Relaxed surfaces of Ti2VO5 (C2/c)

Miller indices refer to the conventional cell with roughly a = 10.1 Å, b = 5.1 Å, c = 7.1 Å, beta = 110.6°. A slab's termination, or an adsorbate's site, needn't be the most stable one. Unless it was free, the lattice is the bulk crystal's, which may come from another functional.

A (10-1) slab (60 O, 24 Ti and 12 V atoms), relaxed in r2SCAN+U with the first 30 atoms held:
96
Lattice="10.2377 0 0 -5.1156 10.0629 0 0 0 24.6706" pbc="T T F"
O 6.112 1.528 6.209
O 1.524 6.513 6.224
O 4.55 7.603 6.817
O 3.084 2.545 6.882
O 8.451 2.802 6.863
O -0.718 7.883 6.934
Ti 7.451 1.081 7.164
Ti 0.212 6.082 7.222
O 5.964 4.313 7.34
O -3.388 9.322 7.394
O 1.801 9.273 7.506
O 9.438 0.44 7.616
Ti 2.658 0.857 7.636
O 0.782 4.223 7.574
O -1.765 5.552 7.642
Ti 5.047 5.914 7.558
V 5.051 2.399 7.742
V 2.641 7.371 7.731
V -0.094 2.371 7.861
V -2.455 7.478 7.851
O 3.363 5.426 8.031
O 4.346 0.469 8.125
Ti 7.732 3.965 8.108
Ti 5.051 8.942 8.134
Ti 0.156 8.874 8.223
Ti 2.454 3.777 8.264
O 6.849 1.963 8.714
O 5.985 6.87 8.795
O 0.858 6.983 8.764
O 1.689 1.844 8.858
O 3.979 3 9.435
O -1.126 3.077 9.427
O 3.706 8.078 9.369
O -1.44 8.033 9.488
O -4.346 9.239 10.045
O 6.904 4.224 10.069
O 1.805 4.151 10.153
O 0.756 9.2 10.173
Ti 7.719 2.216 10.524
Ti -0.094 7.242 10.622
Ti 5.057 7.248 10.585
Ti 2.67 2.209 10.679
O 8.548 0.594 10.787
O -0.877 5.596 10.822
O 4.252 5.615 10.841
O 3.425 0.553 10.873
V -0.009 3.719 11.087
V 5.12 3.725 11.077
V -2.55 8.74 11.091
V 2.565 8.759 11.067
O 5.972 1.828 11.304
O -3.432 6.873 11.327
O 1.707 6.858 11.348
O 0.877 1.841 11.372
Ti 0.078 0.203 11.517
Ti 5.193 0.193 11.632
Ti -2.65 5.218 11.555
Ti 2.491 5.237 11.594
O 8.401 3.261 12.013
O 4.356 8.31 11.998
O 3.347 3.227 12.109
O -0.738 8.245 12.119
O 1.136 4.363 12.736
O 6.192 4.452 12.749
O -3.697 9.431 12.685
O 1.491 9.459 12.79
O 4.256 0.462 13.404
O 9.399 0.483 13.392
O -1.67 5.487 13.369
O 3.403 5.529 13.404
Ti 7.818 3.588 13.939
Ti 5.067 8.573 13.908
Ti 2.507 3.469 14.013
Ti 0.035 8.549 14.039
O 5.863 6.933 14.138
O 6.963 1.951 14.189
V 0.116 5.027 14.328
V -2.651 10.001 14.304
V 7.661 0.031 14.419
V 5.156 5.038 14.402
O 1.785 1.881 14.513
O 0.816 6.971 14.518
O 3.327 8.263 14.6
Ti 5.184 1.527 14.664
O -0.749 3.179 14.67
O 4.307 3.241 14.698
Ti -2.598 6.533 14.663
O -1.687 8.214 14.771
Ti -0.172 1.315 14.929
Ti 2.759 6.378 14.92
O 6.995 4.721 15.226
O -4.396 9.617 15.239
O 1.838 4.65 15.286
O 0.727 9.794 15.276
O 4.156 5.901 15.846
O 8.681 0.823 15.871
